Relaxed structures from a DFT study of Cu on C's site in C (Fd-3m)

They can include metastable forms and reference structures, such as a clean host or a free molecule. Learned potentials proposed many of the starting structures, and made any amorphous part.

A periodic cell (C255Cu, charge -2, net moment 1 μB), relaxed in DD-r2SCAN (17.3% exact exchange):
256
Lattice="-7.0916 7.0916 7.0916 7.0916 -7.0916 7.0916 7.0916 7.0916 -7.0916" pbc="T T T"
C 6.21 6.211 -6.21
C 7.093 5.319 -5.318
C 5.317 7.094 -5.318
C 6.207 4.435 -4.433
C 9.75 4.43 -4.428
C 4.434 6.208 -4.433
C 4.428 9.751 -4.428
C 7.091 3.545 -3.545
C 10.633 3.549 -3.543
C 3.564 3.565 -3.542
C 5.324 5.325 -3.545
C 3.544 7.092 -3.545
C 3.547 10.634 -3.543
C 2.674 2.675 -2.671
C 9.749 2.66 -2.658
C 4.441 4.443 -2.662
C 7.976 4.432 -2.66
C 6.207 6.208 -2.661
C 4.431 7.978 -2.66
C 2.658 9.75 -2.658
C 10.635 1.775 -1.772
C 5.319 3.546 -1.775
C 8.862 3.545 -1.774
C 3.544 5.32 -1.775
C 7.09 5.318 -1.775
C 5.317 7.091 -1.775
C 3.544 8.863 -1.774
C 1.774 10.636 -1.772
C 2.697 0.858 -0.854
C 6.206 0.885 -0.886
C 9.75 0.887 -0.887
C 0.856 2.698 -0.854
C 4.431 2.656 -0.888
C 7.976 2.653 -0.892
C 11.511 2.668 -0.881
C 2.654 4.432 -0.888
C 6.203 4.428 -0.892
C 9.745 4.436 -0.887
C 4.427 6.204 -0.892
C 7.975 6.205 -0.888
C 2.652 7.977 -0.892
C 6.204 7.976 -0.888
C 4.435 9.746 -0.887
C 0.886 9.751 -0.887
C 2.667 11.512 -0.881
C 0.007 0.008 -0.004
C 3.582 0.003 0.036
C 7.093 0 0.001
C 10.636 0.002 0.001
C 1.77 1.772 0.001
C 5.322 1.77 0.003
C 8.863 1.772 -0.001
C 12.383 1.774 0.026
C 3.542 3.543 -0.002
C 7.092 3.534 -0.012
C 10.629 3.549 0.003
C 0.002 3.583 0.036
C 1.769 5.323 0.003
C 5.314 5.315 -0.008
C 8.86 5.316 -0.004
C -0.001 7.094 0.001
C 3.533 7.093 -0.012
C 7.088 7.089 -0.004
C 1.77 8.864 -0.001
C 5.315 8.861 -0.004
C 0.001 10.637 0.001
C 3.548 10.631 0.003
C 1.773 12.385 0.026
C 2.667 -0.891 0.898
C 6.21 -0.887 0.891
C 9.751 -0.884 0.884
C 0.888 0.889 0.885
C 4.452 0.881 0.907
C 7.978 0.886 0.887
C 11.509 0.892 0.901
C -0.893 2.668 0.899
C 2.655 2.656 0.886
C 6.205 2.654 0.883
C 9.746 2.659 0.89
C 4.427 4.429 0.883
C 7.972 4.412 0.866
C 0.88 4.453 0.907
C -0.889 6.211 0.891
C 2.653 6.206 0.883
C 6.196 6.197 0.872
C 0.885 7.979 0.887
C 4.411 7.973 0.866
C 2.658 9.747 0.89
C -0.885 9.752 0.884
C 0.891 11.51 0.901
C 7.094 5.284 1.737
C 5.282 7.095 1.736
C 3.548 -1.776 1.78
C 7.093 -1.771 1.774
C 10.639 -1.769 1.771
C 1.774 0 1.775
C 5.33 0.001 1.785
C 8.863 0 1.774
C -0.002 1.775 1.775
C 3.547 1.771 1.777
C 7.092 1.772 1.774
C 10.628 1.772 1.782
C -1.777 3.549 1.78
C 1.77 3.548 1.777
C 5.315 3.539 1.77
C 8.861 3.542 1.771
C 0 5.331 1.785
C 3.538 5.316 1.77
C -1.772 7.094 1.774
C 1.77 7.093 1.774
C -0.001 8.865 1.774
C 3.541 8.863 1.771
C -1.77 10.64 1.771
C 1.771 10.629 1.781
C 7.948 6.173 2.622
C 6.171 7.949 2.622
C 6.206 -2.659 2.664
C 9.753 -2.653 2.657
C 0.886 -0.886 2.66
C 4.435 -0.886 2.665
C 7.978 -0.886 2.661
C -0.887 0.887 2.66
C 2.658 0.886 2.661
C 6.21 0.885 2.666
C 9.746 0.887 2.664
C 0.885 2.659 2.661
C 4.428 2.656 2.66
C 7.976 2.659 2.66
C -0.887 4.436 2.665
C 2.654 4.43 2.66
C 6.199 4.421 2.651
C 9.747 4.433 2.663
C -2.66 6.207 2.664
C 0.884 6.212 2.666
C 4.419 6.2 2.651
C -0.887 7.98 2.661
C 2.657 7.978 2.66
C 0.886 9.747 2.664
C 4.432 9.748 2.663
C -2.654 9.754 2.656
C 6.955 6.956 3.374
C 1.77 -1.772 3.547
C 5.315 -1.769 3.549
C 8.863 -1.771 3.546
C 0 0.001 3.546
C 3.544 0.002 3.548
C 7.093 0.001 3.549
C -1.773 1.772 3.547
C 1.77 1.771 3.547
C 5.319 1.773 3.548
C 8.862 1.772 3.548
C 0 3.545 3.548
C 3.536 3.538 3.547
C 7.09 3.544 3.544
C -1.77 5.316 3.549
C 1.771 5.32 3.548
C 5.291 5.293 3.545
C 8.862 5.318 3.548
C 0 7.094 3.549
C 3.543 7.091 3.544
C -1.772 8.865 3.546
C 1.771 8.863 3.548
C 5.317 8.863 3.548
C 7.087 -3.543 3.552
C -3.544 7.089 3.552
C 7.975 -2.658 4.434
C 4.411 -2.638 4.438
C 2.652 -0.88 4.434
C 6.204 -0.884 4.435
C 9.749 -0.886 4.431
C 0.885 0.886 4.432
C 4.431 0.887 4.433
C 7.977 0.887 4.433
C -0.881 2.653 4.434
C 2.654 2.655 4.432
C 6.205 2.66 4.432
C -2.64 4.412 4.438
C 0.886 4.432 4.433
C 4.417 4.418 4.427
C 7.979 4.434 4.43
C -0.885 6.205 4.435
C 2.658 6.206 4.432
C 6.184 6.186 4.398
C -2.659 7.977 4.434
C 0.886 7.978 4.433
C 4.433 7.98 4.43
C -0.887 9.75 4.431
C 6.171 -4.394 4.461
C -4.395 6.173 4.461
C 5.282 -3.509 5.316
C 8.857 -3.543 5.322
C 3.533 -1.761 5.318
C 7.088 -1.769 5.322
C 1.769 0.002 5.318
C 5.317 0.002 5.319
C 8.86 0.001 5.317
C 0.001 1.77 5.318
C 3.544 1.773 5.319
C 7.092 1.773 5.318
C -1.762 3.534 5.318
C 1.772 3.545 5.319
C 5.317 3.546 5.317
C -3.51 5.284 5.316
C 0.001 5.318 5.319
C 3.544 5.318 5.317
C 7.098 5.323 5.311
C -1.77 7.089 5.322
C 1.772 7.093 5.318
C 5.322 7.099 5.311
C -3.544 8.859 5.322
C 0 8.862 5.317
C 6.955 -5.146 5.455
C -5.147 6.957 5.454
C 6.184 -6.171 6.225
C 6.196 -2.644 6.213
C 4.427 -0.881 6.207
C 7.975 -0.884 6.206
C 2.657 0.888 6.205
C 6.207 0.889 6.203
C 0.887 2.658 6.205
C 4.434 2.661 6.203
C -0.882 4.428 6.207
C 2.659 4.435 6.203
C 6.21 4.437 6.2
C -6.172 6.186 6.225
C -2.645 6.197 6.214
C 0.887 6.208 6.203
C 4.436 6.211 6.2
C 5.314 -1.764 7.096
C 3.544 0.002 7.091
C 1.772 1.773 7.091
C 5.324 1.773 7.086
C 0.001 3.545 7.091
C 3.547 3.548 7.088
C -1.765 5.315 7.096
C 1.772 5.325 7.086
C 5.323 5.324 7.087
C 4.427 -2.655 7.982
C 2.654 -0.884 7.978
C 0.884 0.885 7.977
C 4.441 0.89 7.968
C -0.886 2.655 7.978
C 2.662 2.663 7.972
C -2.656 4.429 7.982
C 0.889 4.442 7.968
C 4.435 4.436 7.975
C 3.564 1.769 8.846
C 1.768 3.565 8.846
C 3.542 -1.771 8.868
C 1.766 -0.003 8.862
C -0.004 1.767 8.862
C -1.772 3.543 8.868
C 2.674 0.899 9.736
C 0.898 2.674 9.737
C 1.877 1.877 10.533
Cu 0.847 0.849 11.562

A periodic cell (C255Cu, net moment 3 μB), relaxed in r2SCAN:
256
Lattice="-7.1201 7.1201 7.1201 7.1201 -7.1201 7.1201 7.1201 7.1201 -7.1201" pbc="T T T"
C 6.227 6.229 -6.227
C 7.115 5.343 -5.34
C 5.338 7.12 -5.338
C 6.227 4.45 -4.449
C 4.449 6.23 -4.448
C 3.561 3.56 -3.559
C 7.117 3.56 -3.561
C 5.339 5.34 -3.56
C 3.562 7.123 -3.559
C 2.673 2.672 -2.668
C 4.45 4.45 -2.67
C 8.006 4.451 -2.672
C 2.677 6.238 -2.669
C 6.229 6.23 -2.671
C 4.45 8.011 -2.671
C 3.561 1.781 -1.779
C 7.117 1.779 -1.779
C 10.652 1.766 -1.752
C 1.791 3.566 -1.773
C 5.34 3.556 -1.783
C 8.898 3.559 -1.781
C 3.563 5.343 -1.78
C 7.119 5.337 -1.783
C 1.782 7.124 -1.78
C 5.34 7.12 -1.782
C 3.559 8.901 -1.782
C 2.672 0.892 -0.888
C 6.227 0.89 -0.89
C 9.761 0.886 -0.862
C 0.917 2.673 -0.862
C 4.45 2.67 -0.89
C 8.006 2.668 -0.888
C 6.229 4.442 -0.897
C 2.676 4.454 -0.886
C 0.893 6.237 -0.886
C 4.451 6.229 -0.893
C 2.668 8.012 -0.893
C -0.002 0.001 0.002
C 3.559 0.004 -0.002
C 7.115 0 0.003
C 10.673 -0.006 0.013
C 1.792 1.783 0.014
C 5.339 1.78 0
C 8.886 1.777 0.014
C 0.005 3.566 0.013
C 3.563 3.56 0.003
C 7.119 3.556 -0.002
C 1.782 5.343 0.004
C 5.342 5.327 -0.013
C -0.001 7.124 0.003
C 3.56 7.121 -0.001
C 1.766 8.903 -0.013
C 2.665 -0.883 0.887
C 6.227 -0.887 0.889
C 9.785 -0.894 0.898
C 0.89 0.892 0.893
C 4.449 0.891 0.891
C 8.001 0.89 0.898
C 11.567 0.888 0.895
C -0.889 2.672 0.895
C 2.677 2.67 0.898
C 6.229 2.668 0.891
C 9.788 2.668 0.893
C 4.451 4.447 0.889
C 8.013 4.443 0.887
C 0.893 4.454 0.898
C -0.891 6.238 0.898
C 2.671 6.232 0.893
C 6.232 6.202 0.863
C 0.886 8.012 0.889
C 4.451 8.012 0.883
C 2.641 9.793 0.863
C 0.882 11.574 0.887
C 3.553 -1.768 1.774
C 7.118 -1.779 1.782
C 10.679 -1.783 1.784
C 1.776 0.004 1.78
C 5.338 0.002 1.78
C 8.896 0 1.784
C -0.001 1.781 1.782
C 3.562 1.781 1.784
C 7.115 1.779 1.784
C 10.679 1.779 1.782
C -1.78 3.56 1.782
C 1.782 3.56 1.784
C 5.34 3.558 1.78
C 8.902 3.556 1.78
C -0.001 5.343 1.784
C 3.56 5.339 1.782
C 7.125 5.328 1.774
C -1.78 7.123 1.784
C 1.777 7.121 1.782
C 5.353 7.093 1.753
C -0.003 8.901 1.78
C 3.532 8.914 1.753
C -1.782 10.677 1.784
C 1.767 10.686 1.774
C 6.227 -2.663 2.673
C 9.792 -2.669 2.673
C 2.641 -2.642 2.667
C 0.881 -0.882 2.67
C 4.447 -0.886 2.669
C 8.01 -0.887 2.673
C -0.893 0.891 2.671
C 2.669 0.891 2.671
C 6.227 0.891 2.672
C 9.789 0.89 2.672
C -2.67 2.669 2.671
C 0.889 2.67 2.672
C 4.45 2.669 2.672
C 8.009 2.668 2.671
C -0.891 4.45 2.672
C 2.668 4.447 2.673
C 6.231 4.445 2.669
C -2.67 6.23 2.671
C 0.886 6.229 2.673
C 4.451 6.223 2.673
C -0.892 8.011 2.672
C 2.662 8.012 2.673
C -2.67 9.789 2.672
C 0.884 9.792 2.669
C 3.532 -3.533 3.546
C 7.146 -3.533 3.574
C 1.766 -1.767 3.558
C 5.339 -1.775 3.56
C 8.912 -1.767 3.563
C -0.005 0.003 3.56
C 3.559 0.002 3.56
C 7.119 0.002 3.561
C -1.781 1.78 3.56
C 1.779 1.78 3.56
C 5.339 1.78 3.56
C 8.899 1.78 3.56
C -3.558 3.556 3.56
C -0.005 3.557 3.561
C 3.559 3.558 3.561
C 7.119 3.558 3.56
C -1.781 5.34 3.56
C 1.766 5.327 3.563
C 5.339 5.335 3.56
C -3.559 7.12 3.56
C -0.003 7.12 3.561
C 3.532 7.093 3.574
C -1.781 8.9 3.56
C 1.774 8.9 3.56
C 4.451 -2.663 4.448
C 2.668 -0.887 4.448
C 0.889 0.89 4.449
C 4.45 0.891 4.449
C -0.893 2.669 4.45
C 6.227 2.669 4.449
C 9.789 2.67 4.449
C -2.671 4.45 4.449
C 8.01 4.447 4.448
C -4.448 6.229 4.448
C 6.227 6.223 4.448
C -2.67 8.011 4.449
C -0.892 9.789 4.449
C 2.662 9.788 4.448
C 8.037 -2.642 4.454
C 6.231 -0.886 4.452
C 8.009 0.891 4.45
C 2.669 2.668 4.45
C 0.881 4.442 4.451
C 4.447 4.445 4.452
C -0.893 6.23 4.45
C 2.641 6.202 4.454
C 0.884 8.008 4.452
C 6.371 -4.309 4.592
C 4.307 7.868 4.592
C 3.56 -1.779 5.339
C 7.125 -1.768 5.347
C 1.782 0 5.337
C 5.34 0.002 5.341
C -0.001 1.779 5.339
C 3.562 1.779 5.337
C 7.115 1.781 5.337
C -1.782 3.56 5.339
C 1.776 3.556 5.34
C 5.338 3.558 5.341
C 8.896 3.56 5.337
C -3.561 5.343 5.337
C -0.005 5.337 5.34
C 3.553 5.328 5.347
C 7.118 5.339 5.339
C -5.34 7.121 5.339
C -1.782 7.123 5.337
C 1.767 7.114 5.347
C 7.146 -5.326 5.368
C 5.353 -3.533 5.368
C 5.325 7.093 5.368
C 6.227 -6.228 6.238
C 4.451 -4.452 6.238
C 2.671 -2.672 6.228
C 0.893 -0.894 6.223
C 4.451 -0.887 6.232
C -0.889 0.888 6.226
C 2.677 0.89 6.223
C 6.229 0.891 6.23
C -2.673 2.672 6.226
C 0.89 2.668 6.228
C 4.449 2.668 6.23
C 8.001 2.67 6.223
C 2.665 4.443 6.234
C 6.227 4.447 6.232
C -4.455 4.454 6.223
C -0.893 4.451 6.228
C -2.671 6.238 6.223
C 0.882 6.226 6.234
C 6.232 -2.642 6.258
C 4.445 6.202 6.258
C 5.339 -5.34 7.125
C 3.56 -3.561 7.122
C 1.782 -1.783 7.117
C 5.342 -1.767 7.134
C 0.005 -0.006 7.108
C 3.563 0 7.118
C -1.781 1.78 7.116
C 1.792 1.777 7.107
C 5.339 1.78 7.121
C -3.567 3.566 7.108
C -0.002 3.559 7.119
C 3.559 3.556 7.123
C 7.115 3.56 7.118
C -5.344 5.343 7.117
C 1.776 5.337 7.124
C 5.336 5.327 7.134
C -1.784 5.353 7.107
C 4.451 -2.669 8.013
C 2.676 -0.894 8.007
C 0.917 0.886 7.983
C 4.45 0.89 8.011
C -0.893 2.668 8.003
C 2.672 2.668 8.009
C 6.227 2.67 8.011
C 0.887 4.448 8.013
C 4.449 4.442 8.018
C -2.675 4.478 7.983
C 3.563 -1.783 8.901
C 1.791 -0.006 8.894
C 0.026 1.766 8.873
C 3.561 1.779 8.9
C -1.795 3.587 8.873
C 1.78 3.559 8.902
C -0.75 0.748 9.649
C -2.813 2.812 9.649
C 2.677 -2.678 9.79
C 0.917 -0.918 9.787
C 2.673 0.888 9.789
C 0.896 2.668 9.793
C 1.792 -1.793 10.678
C 0.026 -0.027 10.667
Cu -1.781 1.78 10.681
C 1.784 1.78 10.681
C 0.896 0.892 11.568
C 0.887 -0.888 13.348

A periodic cell (C255Cu, charge -1, net moment 2 μB), relaxed in r2SCAN:
256
Lattice="-7.1201 7.1201 7.1201 7.1201 -7.1201 7.1201 7.1201 7.1201 -7.1201" pbc="T T T"
C 7.117 7.12 -7.115
C 6.227 6.225 -6.223
C 7.116 5.342 -5.338
C 5.338 7.118 -5.336
C 6.229 4.448 -4.447
C 4.449 6.229 -4.446
C 6.227 8.011 -4.448
C 3.559 3.559 -3.558
C 7.12 3.559 -3.56
C 5.339 5.339 -3.558
C 3.562 7.123 -3.558
C 5.338 8.9 -3.56
C 2.67 2.671 -2.668
C 4.45 4.449 -2.669
C 8.01 4.45 -2.672
C 2.675 6.237 -2.67
C 6.229 6.23 -2.67
C 4.45 8.011 -2.67
C 3.559 1.782 -1.781
C 7.12 1.78 -1.78
C 1.786 3.565 -1.775
C 5.34 3.557 -1.783
C 8.906 3.556 -1.784
C 3.562 5.342 -1.779
C 7.12 5.337 -1.783
C 1.781 7.123 -1.78
C 5.34 7.12 -1.781
C 3.559 8.902 -1.782
C 10.662 1.749 -1.746
C 2.67 0.893 -0.89
C 6.229 0.892 -0.892
C 9.763 0.887 -0.858
C 13.345 0.883 -0.879
C 0.91 2.669 -0.866
C 4.45 2.67 -0.89
C 8.01 2.667 -0.889
C 11.571 2.663 -0.884
C 6.229 4.444 -0.896
C 2.674 4.453 -0.887
C 0.892 6.236 -0.887
C 4.451 6.23 -0.892
C 2.668 8.013 -0.893
C 3.558 0.007 -0.005
C 7.116 0.002 0.002
C 10.674 -0.012 0.018
C 1.79 1.783 0.012
C 5.339 1.781 -0.001
C 8.886 1.775 0.016
C 12.46 1.777 0.005
C 0.003 3.564 0.01
C 3.562 3.56 0.003
C 7.12 3.557 -0.003
C 10.682 3.556 0.001
C 1.782 5.343 0.004
C 5.342 5.329 -0.011
C 0 7.123 0.004
C 3.562 7.124 0
C 1.766 8.905 -0.015
C 2.665 -0.88 0.885
C 6.227 -0.883 0.885
C 9.785 -0.895 0.9
C 0.89 0.891 0.894
C 4.449 0.893 0.889
C 8.001 0.891 0.899
C 11.567 0.886 0.897
C -0.89 2.67 0.894
C 2.675 2.67 0.897
C 6.229 2.669 0.89
C 9.788 2.667 0.894
C 4.451 4.448 0.89
C 8.012 4.445 0.888
C 0.892 4.453 0.896
C -0.891 6.237 0.897
C 2.673 6.233 0.894
C 6.229 6.208 0.868
C 0.89 8.013 0.89
C 4.451 8.017 0.885
C -0.891 9.788 0.893
C 2.643 9.793 0.859
C 0.883 11.573 0.888
C 3.541 8.931 1.747
C 3.554 -1.763 1.769
C 7.117 -1.776 1.78
C 10.678 -1.786 1.788
C 1.776 0.005 1.78
C 5.338 0.004 1.779
C 8.896 0 1.786
C -0.001 1.781 1.782
C 3.562 1.782 1.783
C 7.115 1.779 1.784
C 10.679 1.779 1.783
C -1.78 3.56 1.782
C 1.781 3.56 1.784
C 5.34 3.559 1.78
C 8.901 3.557 1.78
C 0 5.343 1.784
C 3.562 5.34 1.784
C 7.123 5.331 1.776
C -1.78 7.123 1.784
C 1.785 7.125 1.785
C 5.353 7.101 1.762
C 0 8.9 1.781
C -1.782 10.672 1.788
C 1.77 10.687 1.773
C 6.225 -2.66 2.664
C 9.79 -2.67 2.674
C 2.643 -2.639 2.667
C 0.881 -0.881 2.672
C 4.447 -0.884 2.667
C 8.01 -0.886 2.672
C 2.669 0.892 2.671
C 6.227 0.892 2.672
C 9.789 0.89 2.672
C -2.67 2.669 2.671
C 0.888 2.669 2.672
C 4.45 2.669 2.672
C 8.009 2.669 2.671
C 2.668 4.447 2.673
C 6.23 4.446 2.67
C -0.891 4.45 2.671
C -2.67 6.231 2.67
C 0.89 6.23 2.673
C 4.451 6.224 2.677
C 8.03 6.206 2.671
C -0.89 8.011 2.672
C 2.677 8.017 2.677
C -2.67 9.787 2.674
C 0.89 9.791 2.669
C 3.541 -3.527 3.529
C 7.137 7.098 3.549
C 7.137 -3.538 3.572
C 1.765 -1.764 3.556
C 5.34 -1.775 3.557
C 8.91 -1.768 3.564
C -0.005 0.004 3.56
C 3.559 0.002 3.559
C 7.119 0.002 3.561
C 1.779 1.78 3.56
C 5.338 1.78 3.561
C 8.899 1.78 3.56
C -3.558 3.557 3.559
C -0.005 3.556 3.561
C 3.559 3.558 3.562
C 7.119 3.558 3.56
C -1.781 5.341 3.559
C 1.766 5.324 3.565
C 5.34 5.335 3.564
C 8.91 5.328 3.557
C 0 7.121 3.561
C 3.541 7.087 3.592
C -1.781 8.9 3.56
C 1.784 8.9 3.561
Cu 5.252 8.9 3.56
C 4.451 -2.664 4.444
C 8.03 -2.646 4.45
C 2.668 -0.887 4.448
C 0.888 0.891 4.449
C 4.45 0.891 4.449
C 8.009 0.891 4.45
C -0.893 2.669 4.449
C 6.227 2.668 4.449
C 9.789 2.67 4.449
C 0.881 4.441 4.449
C 8.01 4.446 4.449
C -2.671 4.452 4.447
C -0.891 6.232 4.448
C -2.67 8.014 4.447
C -0.89 9.789 4.449
C 2.677 9.783 4.444
C 6.23 -0.886 4.451
C 2.669 2.668 4.45
C 4.447 4.444 4.454
C 2.643 6.199 4.454
C 6.225 6.219 4.457
C 0.89 8.009 4.452
C 6.352 -4.333 4.567
C 4.337 7.836 4.624
C 3.562 -1.78 5.337
C 7.123 -1.771 5.345
C 1.781 0 5.337
C 5.34 0.001 5.341
C -0.001 1.779 5.339
C 3.562 1.778 5.338
C 7.115 1.781 5.337
C -1.782 3.562 5.337
C 1.776 3.555 5.341
C 5.338 3.556 5.342
C 8.896 3.56 5.335
C -3.562 5.346 5.333
C -0.004 5.338 5.339
C 7.117 5.336 5.341
C -1.782 7.128 5.333
C 1.77 7.113 5.348
C 7.137 -5.328 5.362
C 5.353 -3.541 5.36
C 3.554 5.323 5.352
C 5.317 7.066 5.394
C 2.673 -2.673 6.227
C 0.892 -0.893 6.225
C 4.451 -0.888 6.231
C -0.89 0.89 6.227
C 2.675 0.89 6.224
C 6.229 0.891 6.231
C -2.673 2.674 6.224
C 0.89 2.669 6.227
C 4.449 2.667 6.232
C 8.001 2.669 6.222
C 2.665 4.44 6.236
C 6.227 4.443 6.236
C -4.455 4.455 6.221
C -0.893 4.455 6.223
C -2.67 6.245 6.215
C 0.883 6.227 6.233
C 8.006 6.231 6.229
C 6.229 -2.648 6.253
C 4.452 6.185 6.276
C 1.782 -1.783 7.117
C 5.342 -1.769 7.132
C 0.003 -0.004 7.111
C 3.562 0 7.118
C -1.781 1.783 7.116
C 1.79 1.777 7.109
C 5.339 1.779 7.122
C -3.566 3.572 7.103
C -0.003 3.56 7.116
C 3.558 3.553 7.126
C 7.116 3.558 7.119
C -5.344 5.344 7.117
C 1.776 5.336 7.124
C 5.335 5.314 7.146
C -1.786 5.366 7.095
C 4.451 -2.669 8.013
C 2.674 -0.893 8.008
C 0.91 0.891 7.987
C 4.45 0.89 8.011
C -0.895 2.677 8
C 2.67 2.667 8.011
C 0.886 4.449 8.012
C 4.45 4.435 8.026
C -2.668 4.495 7.965
C -1.804 3.614 8.847
C 3.562 -1.782 8.9
C 1.786 -0.005 8.896
C 0.016 1.768 8.879
C 3.559 1.778 8.902
C 1.777 3.558 8.903
C -2.783 2.844 9.617
C -0.768 0.773 9.674
C 2.675 -2.677 9.791
C 2.67 0.889 9.789
C 0.889 2.668 9.792
C 3.559 0.001 10.679
C 1.778 1.78 10.681
C 2.67 -0.89 11.567
C 0.889 0.891 11.569
C 1.777 0.002 12.458
